Relaxed structures from a DFT study of an N dangling bond (backed by three Ga) near the interface of Al2O3 on GaN(0001)

They can include metastable forms and reference structures, such as a clean host or a free molecule. Learned potentials proposed many of the starting structures, and made any amorphous part.

A reaction's end (Al52Ga75H6N75O79), relaxed in r2SCAN:
287
Lattice="11.4785 0 0 -0.4415 11.47 0 -0.3313 -0.3754 23.6772" pbc="T T T"
N 7.865 5.483 0.042
N 0.793 10.091 0.035
N 8.765 2.462 0.111
N 2.534 4.009 0.087
N 6.963 8.543 0.144
N 0.344 1.691 0.193
N 10.982 4.801 0.153
N 4.737 6.275 0.189
N 3.902 9.371 0.201
N 6.546 0.167 0.275
N 1.689 7.069 0.263
N 10.046 7.832 0.286
N 9.153 10.887 0.273
Ga 5.159 1.483 0.68
Ga 2.166 2.197 0.706
Ga 7.365 3.731 0.672
Ga 2.542 10.633 0.748
Ga 10.496 3.02 0.784
Ga 4.319 4.47 0.758
Ga 1.246 5.252 0.826
Ga 9.577 6.004 0.804
Ga 6.56 6.74 0.77
Ga 3.479 7.583 0.841
Ga 0.34 8.36 0.833
Ga 5.673 9.815 0.837
Ga 10.965 11.338 0.792
Ga 8.317 0.737 0.856
Ga 8.683 9.079 0.879
N 5.187 1.445 2.667
N 2.117 2.204 2.675
N 10.511 2.976 2.73
N 7.401 3.724 2.675
N 4.314 4.489 2.718
N 6.535 6.785 2.732
N 2.542 10.626 2.712
N 10.956 11.377 2.736
N 8.297 0.695 2.781
N 1.239 5.268 2.761
N 9.616 6.016 2.755
N 3.439 7.567 2.772
N 0.356 8.332 2.769
N 8.725 9.092 2.803
N 5.652 9.851 2.771
Ga 3.435 0.938 3.347
Ga 5.647 3.215 3.338
Ga 6.514 0.186 3.365
Ga 0.359 1.697 3.362
Ga 8.734 2.486 3.375
Ga 2.557 3.976 3.369
Ga 10.948 4.754 3.393
Ga 7.845 5.496 3.36
Ga 4.768 6.274 3.362
Ga 1.675 7.05 3.405
Ga 10.06 7.804 3.39
Ga 6.961 8.565 3.408
Ga 3.872 9.362 3.38
Ga 0.797 10.114 3.403
Ga 9.184 10.883 3.399
N 6.522 0.181 5.315
N 3.427 0.935 5.305
N 0.352 1.691 5.319
N 8.745 2.469 5.329
N 5.648 3.222 5.297
N 2.544 3.981 5.325
N 10.947 4.748 5.345
N 7.852 5.513 5.313
N 4.762 6.288 5.315
N 1.666 7.042 5.35
N 10.066 7.806 5.34
N 6.971 8.585 5.349
N 3.869 9.357 5.329
N 0.786 10.105 5.346
N 9.189 10.879 5.346
Ga 5.19 1.445 5.95
Ga 4.319 4.497 5.93
Ga -0.085 -0.086 5.995
Ga 8.292 0.679 5.962
Ga 2.107 2.199 5.978
Ga 10.513 2.961 5.982
Ga 7.411 3.735 5.954
Ga 1.229 5.259 5.992
Ga 9.614 6.022 5.967
Ga 6.535 6.792 5.951
Ga 3.436 7.566 5.955
Ga 0.346 8.321 5.991
Ga 8.749 9.089 5.975
Ga 5.638 9.869 5.959
Ga 2.546 10.629 5.978
N -0.072 -0.097 7.95
N 8.296 0.666 7.914
N 5.177 1.448 7.895
N 2.098 2.197 7.937
N 10.521 2.948 7.942
N 7.417 3.736 7.902
N 4.315 4.508 7.872
N 9.61 6.018 7.916
N 6.544 6.81 7.894
N 3.428 7.572 7.903
N 0.349 8.311 7.943
N 8.769 9.088 7.924
N 5.635 9.879 7.906
N 2.534 10.627 7.925
N 1.22 5.257 7.962
Ga 8.739 2.448 8.542
Ga 5.637 3.231 8.504
Ga 2.573 3.975 8.545
Ga 4.771 6.297 8.488
Ga 6.981 8.613 8.512
Ga 3.865 9.362 8.539
Ga 6.514 0.2 8.553
Ga 3.425 0.93 8.585
Ga 0.352 1.667 8.631
Ga 10.906 4.745 8.579
Ga 7.846 5.524 8.557
Ga 1.679 7.054 8.576
Ga 10.068 7.785 8.586
Ga 0.793 10.081 8.614
Ga 9.196 10.877 8.577
N 5.633 3.253 10.428
N 4.782 6.319 10.409
N 6.992 8.662 10.443
N 6.489 0.247 10.499
N 3.399 0.925 10.539
N 8.74 2.45 10.48
N 2.601 3.974 10.506
N 7.817 5.53 10.517
N 10.072 7.75 10.539
N 3.854 9.375 10.48
N 9.219 10.885 10.523
N 0.348 1.635 10.627
N 10.876 4.741 10.552
N 1.698 7.028 10.56
N 0.804 10.019 10.578
Ga 7.392 3.717 11.049
Ga 1.224 5.215 11.002
Ga 10.475 2.926 11.139
Ga 4.377 4.556 11.066
Ga 6.513 6.865 11.063
Ga 3.49 7.585 11.082
Ga 8.775 9.108 11.088
Ga 5.637 9.919 11.052
Ga 8.281 0.666 11.176
Ga 5.149 1.52 11.164
Ga 2.125 2.213 11.208
Ga 2.54 10.613 11.208
Ga 9.537 6.017 11.272
Ga 0.341 8.237 11.252
Ga -0.509 11.272 11.295
H 8.311 0.609 12.709
O 1.092 5.034 12.834
O 6.588 7.377 12.826
O 4.798 1.936 12.935
O 7.312 3.374 12.875
O 4.764 4.777 12.91
O 3.88 7.504 12.883
O 9.077 8.964 12.917
O 5.348 9.987 12.868
O 1.827 2.461 13.047
O 10.387 3.005 13.076
O 9.036 6.128 13.131
O -0.245 10.717 13.09
O 2.562 10.845 13.094
O 0.224 7.862 13.163
Al 5.596 3.31 13.739
Al 8.146 7.67 13.654
Al 0.495 3.598 13.79
Al 5.3 8.37 13.795
Al 8.723 2.903 13.879
Al 4.016 6.063 13.913
Al 0.826 6.382 13.936
Al 4.179 10.88 13.92
Al 10.574 9.212 14.062
Al 1.13 11.161 14.306
Al 2.82 2.417 14.536
O 8.639 1.333 14.745
O -0.3 5.233 14.824
O 2.416 6.203 14.755
O 6.966 8.611 14.844
Al 9.332 5.733 14.914
O 5.511 0.47 15.003
O 4.105 3.604 14.99
O 4.252 9.41 14.956
O 5.08 6.849 15.051
O 9.642 7.623 15.1
O 0.395 0.801 15.164
O 3.011 0.768 15.232
O 6.633 2.975 15.228
O 8.969 4.012 15.182
O 0.712 9.648 15.23
O 9.442 10.244 15.207
Al 10.127 0.503 15.366
O 1.338 3.16 15.363
Al 7.005 1.171 15.58
O 7.522 5.937 15.646
Al 7.963 9.629 15.926
Al 6.495 7.313 16.116
Al 7.453 4.218 16.285
Al 4.475 0.844 16.491
Al 2.401 6.494 16.504
O 7.249 11.085 16.526
Al 0.605 1.973 16.634
Al -0.172 5.055 16.631
Al 4.059 9.152 16.643
Al 4.333 3.97 16.718
O 2.569 8.221 16.833
O 10.305 1.423 16.852
O 0.73 6.488 16.901
Al 0.975 9.127 16.887
O 9.718 5.823 16.96
Al 9.62 7.609 17.019
O 7.967 8.272 17.08
O 6.132 1.415 17.205
O 3.811 2.377 17.287
O 5.32 8.055 17.331
O 5.913 4.525 17.362
O 3.212 5.214 17.399
O 10.768 8.908 17.427
O 3.94 10.749 17.434
O -0.033 3.543 17.507
O 8.492 3.816 17.769
Al 9.533 2.449 18.028
Al 7.136 0.326 18.052
O 1.487 1.395 18.116
O 1.555 9.872 18.477
Al 9.058 5.356 18.699
O 8.46 1.172 18.757
Al 3.307 2.335 18.979
O 9.692 7.233 19
Al 5.055 7.666 19.042
Al 10.264 9.306 19.108
Al 1.514 -0.01 19.208
Al 5.889 4.646 19.188
O 5.887 10.705 19.18
O 2.126 3.681 19.342
O 8.669 10.117 19.334
Al 4.054 10.629 19.321
O -0.647 11.026 19.313
Al 0.294 3.47 19.385
O 10.718 4.977 19.432
Al 2.914 5.326 19.364
O 4.628 6.006 19.388
O 1.669 6.649 19.448
O 3.728 8.795 19.397
O 10.53 2.203 19.512
O 3.395 0.615 19.594
Al 1.933 8.448 19.649
Al 9.837 0.498 19.674
O 4.805 3.287 19.683
O 7.533 5.191 19.704
Al -0.194 6.677 19.803
Al 7.112 9.625 19.828
O 6.49 8.037 19.923
O 0.11 8.515 20.064
O 1.566 -0.269 21.136
H 6.266 0.046 21.319
H 6.514 0.745 21.31
O 6.89 2.562 21.323
O 0.548 3.627 21.314
O 3.024 5.153 21.306
O 3.917 10.594 21.298
O 9.291 0.639 21.408
O 5.76 4.877 21.545
O 2.02 8.637 21.476
O 3.414 2.301 21.553
Al 5.239 3.055 21.569
O 9.073 3.927 21.596
Al 7.593 5.071 21.636
O 10.828 6.352 21.56
O 7.259 9.701 21.604
Al 3.154 0.467 21.667
O 8.029 6.884 21.725
O 4.81 7.666 21.744
O 10.023 9.265 21.734
Al 0.464 9.594 21.761
Al 8.461 2.23 21.907
Al 2.239 3.65 21.874
Al 6.633 8.026 21.877
Al 10.675 4.573 21.955
Al 4.431 5.942 22.009
Al 3.638 9.002 22.026
Al 9.624 7.521 22.134
Al 8.75 10.473 22.13
H -0.004 1.299 22.848
H 6.26 -0.245 22.934
H 1.357 6.72 22.92
N 3.096 0.514 23.647
N 5.267 2.863 23.641

A reaction's end (Al52Ga75H6N75O79), relaxed in r2SCAN:
287
Lattice="11.4785 0 0 -0.4415 11.47 0 -0.3313 -0.3754 23.6772" pbc="T T T"
N 7.865 5.483 0.044
N 0.793 10.091 0.036
N 8.766 2.463 0.113
N 2.534 4.009 0.089
N 6.963 8.544 0.146
N 0.344 1.691 0.194
N 10.983 4.801 0.155
N 4.738 6.275 0.191
N 3.902 9.371 0.203
N 6.547 0.167 0.277
N 1.69 7.069 0.265
N 10.046 7.832 0.287
N 9.153 10.887 0.274
Ga 5.159 1.483 0.681
Ga 2.166 2.197 0.707
Ga 7.366 3.731 0.674
Ga 2.542 10.633 0.749
Ga 10.497 3.02 0.786
Ga 4.319 4.47 0.76
Ga 1.247 5.252 0.828
Ga 9.578 6.004 0.806
Ga 6.56 6.74 0.772
Ga 3.479 7.583 0.843
Ga 0.34 8.36 0.834
Ga 5.673 9.815 0.839
Ga 10.965 11.338 0.794
Ga 8.317 0.737 0.858
Ga 8.683 9.079 0.88
N 5.188 1.445 2.668
N 2.117 2.204 2.677
N 10.511 2.976 2.732
N 7.402 3.724 2.677
N 4.314 4.489 2.719
N 6.535 6.785 2.734
N 2.542 10.626 2.713
N 10.956 11.377 2.738
N 8.297 0.695 2.783
N 1.239 5.268 2.763
N 9.617 6.016 2.757
N 3.439 7.567 2.773
N 0.356 8.333 2.771
N 8.726 9.092 2.805
N 5.652 9.851 2.773
Ga 3.436 0.938 3.349
Ga 5.648 3.215 3.339
Ga 6.514 0.186 3.367
Ga 0.36 1.697 3.364
Ga 8.734 2.486 3.377
Ga 2.557 3.976 3.371
Ga 10.948 4.754 3.395
Ga 7.845 5.496 3.362
Ga 4.768 6.274 3.364
Ga 1.675 7.05 3.407
Ga 10.061 7.804 3.392
Ga 6.961 8.565 3.41
Ga 3.872 9.362 3.382
Ga 0.797 10.114 3.404
Ga 9.184 10.883 3.401
N 6.522 0.181 5.317
N 3.427 0.935 5.307
N 0.352 1.691 5.321
N 8.745 2.469 5.331
N 5.648 3.222 5.298
N 2.544 3.981 5.327
N 10.947 4.748 5.347
N 7.852 5.513 5.314
N 4.762 6.288 5.316
N 10.066 7.806 5.342
N 3.869 9.357 5.33
N 0.786 10.105 5.348
N 9.189 10.879 5.348
N 1.666 7.043 5.351
N 6.971 8.585 5.351
Ga 4.32 4.497 5.931
Ga -0.084 -0.086 5.997
Ga 8.293 0.679 5.964
Ga 5.19 1.445 5.952
Ga 2.108 2.199 5.98
Ga 10.513 2.961 5.984
Ga 7.411 3.735 5.956
Ga 1.229 5.259 5.994
Ga 9.614 6.022 5.969
Ga 6.535 6.792 5.953
Ga 3.436 7.566 5.957
Ga 0.346 8.321 5.993
Ga 8.75 9.09 5.977
Ga 5.639 9.869 5.961
Ga 2.547 10.629 5.979
N 8.296 0.667 7.915
N 5.177 1.448 7.897
N 2.099 2.197 7.939
N 10.521 2.948 7.944
N 7.417 3.736 7.904
N 4.315 4.508 7.874
N 9.61 6.019 7.918
N 6.544 6.81 7.896
N 3.429 7.572 7.904
N 0.349 8.311 7.945
N 8.769 9.088 7.926
N 5.635 9.879 7.907
N 2.535 10.627 7.926
N -0.071 -0.097 7.951
N 1.22 5.257 7.964
Ga 8.739 2.448 8.544
Ga 5.637 3.232 8.506
Ga 2.574 3.975 8.546
Ga 4.771 6.298 8.489
Ga 6.981 8.613 8.514
Ga 3.865 9.362 8.541
Ga 6.514 0.201 8.555
Ga 3.425 0.93 8.587
Ga 0.352 1.667 8.633
Ga 10.907 4.745 8.581
Ga 7.846 5.524 8.559
Ga 1.679 7.054 8.578
Ga 10.068 7.785 8.588
Ga 0.793 10.081 8.616
Ga 9.197 10.878 8.579
N 5.633 3.254 10.43
N 4.782 6.319 10.41
N 6.992 8.663 10.444
N 6.489 0.247 10.501
N 3.4 0.925 10.541
N 8.74 2.45 10.481
N 2.601 3.974 10.508
N 7.817 5.53 10.519
N 10.072 7.75 10.541
N 3.854 9.375 10.481
N 9.219 10.885 10.525
N 0.348 1.635 10.628
N 10.876 4.741 10.554
N 1.698 7.028 10.562
N 0.804 10.019 10.58
Ga 1.224 5.215 11.004
Ga 10.475 2.926 11.141
Ga 7.392 3.717 11.051
Ga 4.378 4.556 11.068
Ga 6.513 6.865 11.065
Ga 3.49 7.585 11.084
Ga 8.775 9.108 11.09
Ga 5.637 9.919 11.054
Ga 8.281 0.666 11.178
Ga 5.149 1.52 11.167
Ga 2.125 2.213 11.21
Ga 2.54 10.613 11.21
Ga 9.537 6.017 11.274
Ga 0.341 8.237 11.253
Ga -0.509 11.272 11.297
H 8.312 0.61 12.711
O 1.092 5.034 12.835
O 6.588 7.378 12.828
O 4.797 1.936 12.938
O 7.312 3.374 12.877
O 4.764 4.777 12.912
O 3.881 7.505 12.885
O 9.077 8.964 12.919
O 5.349 9.988 12.87
O 1.828 2.461 13.048
O 10.388 3.005 13.078
O 9.037 6.129 13.133
O -0.245 10.717 13.091
O 2.562 10.845 13.096
O 0.224 7.862 13.165
Al 5.596 3.31 13.741
Al 8.146 7.67 13.656
Al 0.496 3.598 13.792
Al 5.3 8.371 13.797
Al 8.723 2.903 13.881
Al 4.017 6.064 13.915
Al 0.826 6.382 13.938
Al 4.179 10.881 13.922
Al 10.574 9.212 14.064
Al 1.13 11.161 14.308
Al 2.821 2.417 14.537
O 8.64 1.333 14.747
O -0.3 5.234 14.826
O 2.417 6.203 14.757
O 6.966 8.611 14.846
Al 9.332 5.733 14.915
O 5.512 0.47 15.005
O 4.106 3.604 14.992
O 4.253 9.411 14.958
O 5.08 6.85 15.053
O 9.642 7.623 15.102
O 0.396 0.801 15.166
O 3.012 0.768 15.234
O 6.633 2.975 15.23
O 8.968 4.013 15.184
O 0.712 9.647 15.232
O 9.443 10.245 15.209
Al 10.128 0.503 15.368
O 1.339 3.16 15.365
Al 7.006 1.171 15.582
O 7.522 5.937 15.648
Al 7.963 9.629 15.928
Al 6.496 7.313 16.118
Al 7.453 4.218 16.287
Al 4.476 0.844 16.493
Al 2.401 6.494 16.505
O 7.25 11.085 16.528
Al 0.606 1.974 16.636
Al -0.171 5.056 16.634
Al 4.059 9.152 16.644
Al 4.333 3.971 16.72
O 2.57 8.221 16.835
O 10.306 1.425 16.853
O 0.73 6.491 16.902
Al 0.975 9.126 16.889
O 9.718 5.823 16.962
Al 9.62 7.609 17.021
O 7.967 8.272 17.082
O 6.132 1.415 17.207
O 3.811 2.377 17.288
O 5.321 8.055 17.333
O 5.913 4.525 17.363
O 3.211 5.214 17.401
O 10.767 8.908 17.429
O 3.94 10.749 17.436
O -0.032 3.544 17.509
O 8.492 3.817 17.771
Al 9.533 2.449 18.03
Al 7.137 0.326 18.054
O 1.487 1.395 18.118
O 1.554 9.872 18.479
Al 9.058 5.357 18.701
O 8.46 1.172 18.759
Al 3.306 2.335 18.98
O 9.692 7.233 19.002
Al 5.055 7.666 19.044
Al 10.264 9.307 19.11
Al 1.514 -0.01 19.21
Al 5.889 4.647 19.19
O 5.887 10.705 19.182
O 2.126 3.681 19.344
O 8.669 10.117 19.336
Al 4.054 10.629 19.323
O -0.647 11.027 19.315
Al 0.295 3.471 19.387
O 10.719 4.977 19.433
Al 2.914 5.326 19.366
O 4.628 6.006 19.389
O 1.669 6.65 19.45
O 3.728 8.796 19.398
O 10.53 2.204 19.513
O 3.395 0.615 19.596
Al 9.837 0.498 19.676
O 4.806 3.287 19.685
O 7.533 5.191 19.706
Al 1.933 8.448 19.651
Al -0.193 6.677 19.805
Al 7.112 9.625 19.829
O 6.49 8.037 19.925
O 0.11 8.515 20.066
O 1.566 -0.269 21.138
H 6.25 0.055 21.319
H 6.513 0.749 21.309
O 6.893 2.568 21.325
O 0.548 3.627 21.316
O 3.024 5.153 21.308
O 3.917 10.594 21.3
O 9.291 0.639 21.41
O 5.759 4.878 21.547
O 2.02 8.637 21.477
O 3.414 2.301 21.555
Al 5.24 3.055 21.571
O 9.075 3.928 21.598
Al 7.593 5.069 21.637
O 10.829 6.352 21.562
O 7.258 9.703 21.605
Al 3.155 0.467 21.669
O 8.029 6.884 21.727
O 4.81 7.667 21.746
O 10.022 9.265 21.735
Al 0.464 9.594 21.763
Al 8.462 2.232 21.909
Al 2.24 3.65 21.876
Al 6.633 8.026 21.878
Al 10.677 4.573 21.958
Al 4.431 5.943 22.011
Al 3.638 9.002 22.028
Al 9.624 7.521 22.136
Al 8.75 10.474 22.132
H 6.262 -0.247 22.936
H -0.005 1.299 22.85
H 1.357 6.72 22.922
N 3.096 0.514 23.648
N 5.267 2.863 23.643

A reaction's end (Al52Ga75H6N75O79), relaxed in r2SCAN:
287
Lattice="11.4785 0 0 -0.4415 11.47 0 -0.3313 -0.3754 23.6772" pbc="T T T"
N 7.865 5.482 0.045
N 0.793 10.09 0.037
N 8.766 2.462 0.113
N 2.534 4.008 0.089
N 6.963 8.543 0.146
N 0.344 1.69 0.195
N 10.983 4.8 0.155
N 4.738 6.274 0.192
N 3.902 9.37 0.203
N 6.547 0.166 0.277
N 1.69 7.069 0.266
N 10.046 7.831 0.288
N 9.153 10.886 0.274
Ga 5.159 1.482 0.681
Ga 2.166 2.196 0.708
Ga 7.366 3.731 0.674
Ga 2.541 10.633 0.75
Ga 10.497 3.019 0.786
Ga 4.319 4.469 0.76
Ga 1.247 5.251 0.829
Ga 9.577 6.003 0.806
Ga 6.56 6.739 0.772
Ga 3.479 7.583 0.844
Ga 0.34 8.359 0.835
Ga 5.673 9.814 0.839
Ga 10.965 11.337 0.794
Ga 8.317 0.736 0.858
Ga 8.683 9.079 0.881
N 5.188 1.444 2.669
N 2.117 2.204 2.677
N 10.511 2.975 2.732
N 7.402 3.724 2.677
N 4.315 4.488 2.72
N 6.535 6.784 2.734
N 2.542 10.625 2.714
N 10.956 11.376 2.738
N 8.297 0.694 2.783
N 1.24 5.267 2.764
N 9.617 6.015 2.758
N 3.439 7.566 2.774
N 0.356 8.332 2.771
N 8.726 9.091 2.805
N 5.653 9.85 2.773
Ga 3.436 0.937 3.349
Ga 5.648 3.214 3.34
Ga 6.514 0.185 3.367
Ga 0.36 1.696 3.364
Ga 8.734 2.486 3.377
Ga 2.557 3.975 3.372
Ga 10.948 4.753 3.395
Ga 7.845 5.495 3.362
Ga 4.768 6.273 3.364
Ga 1.675 7.049 3.407
Ga 10.061 7.804 3.392
Ga 6.962 8.564 3.41
Ga 3.872 9.361 3.382
Ga 0.797 10.114 3.405
Ga 9.184 10.882 3.401
N 6.522 0.18 5.317
N 3.427 0.934 5.307
N 0.352 1.69 5.322
N 8.745 2.468 5.332
N 5.648 3.222 5.299
N 2.545 3.98 5.327
N 10.947 4.747 5.347
N 7.853 5.513 5.315
N 4.762 6.288 5.317
N 10.066 7.805 5.342
N 3.869 9.356 5.331
N 0.787 10.104 5.348
N 9.189 10.878 5.348
N 1.666 7.042 5.352
N 6.971 8.584 5.352
Ga 4.32 4.497 5.932
Ga -0.084 -0.086 5.997
Ga 8.293 0.679 5.964
Ga 5.19 1.444 5.952
Ga 2.108 2.198 5.98
Ga 10.514 2.96 5.984
Ga 7.411 3.735 5.957
Ga 1.229 5.258 5.994
Ga 9.614 6.021 5.969
Ga 6.535 6.791 5.954
Ga 3.436 7.566 5.957
Ga 0.346 8.32 5.993
Ga 8.75 9.089 5.978
Ga 5.639 9.868 5.961
Ga 2.547 10.628 5.98
N 8.296 0.666 7.916
N 5.177 1.447 7.898
N 2.099 2.197 7.939
N 10.521 2.948 7.944
N 7.417 3.735 7.905
N 4.316 4.508 7.874
N 9.61 6.018 7.918
N 6.544 6.809 7.897
N 3.429 7.571 7.905
N 0.349 8.31 7.945
N 8.769 9.087 7.926
N 5.635 9.878 7.908
N 2.535 10.627 7.927
N -0.071 -0.098 7.952
N 1.22 5.256 7.964
Ga 8.739 2.448 8.544
Ga 5.637 3.231 8.506
Ga 2.574 3.975 8.547
Ga 4.771 6.297 8.49
Ga 6.981 8.613 8.514
Ga 3.865 9.361 8.542
Ga 6.514 0.2 8.556
Ga 3.425 0.929 8.587
Ga 0.352 1.666 8.633
Ga 10.907 4.745 8.581
Ga 7.846 5.523 8.559
Ga 1.679 7.053 8.578
Ga 10.068 7.784 8.588
Ga 0.793 10.081 8.617
Ga 9.197 10.877 8.579
N 5.633 3.253 10.43
N 4.782 6.318 10.411
N 6.992 8.662 10.445
N 6.489 0.247 10.502
N 3.4 0.925 10.541
N 8.74 2.449 10.482
N 2.601 3.973 10.508
N 7.817 5.529 10.52
N 10.072 7.75 10.541
N 3.854 9.374 10.482
N 9.219 10.884 10.525
N 0.348 1.635 10.629
N 10.877 4.74 10.554
N 1.698 7.027 10.562
N 0.804 10.018 10.58
Ga 1.224 5.214 11.005
Ga 10.475 2.925 11.142
Ga 7.392 3.717 11.052
Ga 4.378 4.555 11.069
Ga 6.513 6.864 11.065
Ga 3.49 7.585 11.084
Ga 8.775 9.107 11.09
Ga 5.637 9.918 11.054
Ga 8.281 0.665 11.178
Ga 5.15 1.519 11.167
Ga 2.125 2.212 11.21
Ga 2.54 10.612 11.21
Ga 9.537 6.016 11.274
Ga 0.341 8.237 11.254
Ga -0.509 11.271 11.297
H 8.312 0.609 12.711
O 1.091 5.033 12.836
O 6.589 7.377 12.829
O 4.798 1.936 12.938
O 7.312 3.373 12.877
O 4.764 4.777 12.913
O 3.88 7.504 12.885
O 9.077 8.964 12.919
O 5.349 9.987 12.871
O 1.827 2.46 13.049
O 10.388 3.004 13.078
O 9.037 6.128 13.133
O -0.245 10.716 13.092
O 2.562 10.845 13.096
O 0.224 7.862 13.165
Al 5.596 3.309 13.741
Al 8.146 7.669 13.656
Al 0.495 3.597 13.792
Al 5.3 8.369 13.797
Al 8.723 2.902 13.881
Al 4.017 6.063 13.915
Al 0.826 6.381 13.938
Al 4.179 10.879 13.922
Al 10.574 9.212 14.064
Al 1.13 11.161 14.308
Al 2.82 2.417 14.538
O 8.639 1.333 14.748
O -0.3 5.233 14.827
O 2.416 6.203 14.757
O 6.966 8.61 14.846
Al 9.332 5.732 14.916
O 5.511 0.47 15.006
O 4.105 3.604 14.993
O 4.253 9.41 14.958
O 5.08 6.849 15.053
O 9.642 7.622 15.103
O 0.396 0.8 15.166
O 3.011 0.768 15.235
O 6.633 2.974 15.23
O 8.968 4.012 15.184
O 0.712 9.648 15.233
O 9.443 10.244 15.209
Al 10.127 0.502 15.368
O 1.339 3.16 15.365
Al 7.005 1.171 15.583
O 7.522 5.936 15.649
Al 7.963 9.628 15.929
Al 6.496 7.312 16.118
Al 7.452 4.217 16.288
Al 4.475 0.843 16.494
Al 2.401 6.493 16.506
O 7.249 11.084 16.528
Al 0.605 1.973 16.637
Al -0.171 5.054 16.634
Al 4.059 9.151 16.645
Al 4.333 3.97 16.721
O 2.569 8.22 16.835
O 10.305 1.423 16.854
O 0.729 6.488 16.904
Al 0.975 9.127 16.889
O 9.717 5.822 16.962
Al 9.621 7.608 17.021
O 7.967 8.271 17.082
O 6.132 1.414 17.207
O 3.811 2.377 17.289
O 5.32 8.054 17.334
O 5.913 4.525 17.364
O 3.211 5.213 17.401
O 10.768 8.908 17.43
O 3.939 10.748 17.436
O -0.033 3.542 17.51
O 8.492 3.816 17.771
Al 9.533 2.448 18.03
Al 7.136 0.325 18.054
O 1.487 1.394 18.118
O 1.554 9.872 18.479
Al 9.058 5.356 18.702
O 8.46 1.171 18.759
Al 3.307 2.334 18.981
O 9.692 7.233 19.003
Al 5.055 7.666 19.044
Al 10.263 9.305 19.111
Al 1.513 -0.011 19.211
Al 5.889 4.646 19.191
O 5.886 10.705 19.182
O 2.126 3.68 19.344
O 8.669 10.117 19.337
Al 4.053 10.628 19.323
O -0.648 11.025 19.315
Al 0.294 3.47 19.388
O 10.719 4.977 19.433
Al 2.914 5.325 19.366
O 4.628 6.005 19.39
O 3.727 8.795 19.398
O 10.53 2.203 19.514
O 1.669 6.649 19.451
O 3.395 0.614 19.597
Al 9.837 0.497 19.676
O 4.806 3.286 19.686
O 7.533 5.191 19.706
Al 1.933 8.447 19.651
Al -0.193 6.676 19.805
Al 7.112 9.625 19.83
O 6.49 8.037 19.925
O 0.111 8.515 20.067
O 1.566 -0.27 21.138
H 6.244 0.058 21.32
H 6.51 0.75 21.309
O 6.893 2.569 21.326
O 0.549 3.627 21.317
O 3.024 5.152 21.308
O 3.917 10.593 21.3
O 9.29 0.639 21.41
O 5.759 4.878 21.547
O 2.02 8.636 21.478
O 3.414 2.3 21.555
Al 5.24 3.055 21.571
O 9.076 3.927 21.598
Al 7.593 5.068 21.638
O 10.829 6.352 21.562
O 7.257 9.703 21.606
Al 3.155 0.466 21.669
O 8.028 6.883 21.727
O 4.809 7.666 21.746
O 10.022 9.264 21.735
Al 0.464 9.593 21.763
Al 8.463 2.231 21.91
Al 2.24 3.649 21.877
Al 6.633 8.026 21.878
Al 10.677 4.573 21.958
Al 4.431 5.942 22.011
Al 3.638 9.001 22.029
Al 9.624 7.52 22.136
Al 8.749 10.473 22.132
H 6.262 -0.249 22.937
H -0.004 1.298 22.85
H 1.357 6.719 22.922
N 3.096 0.513 23.649
N 5.268 2.863 23.643
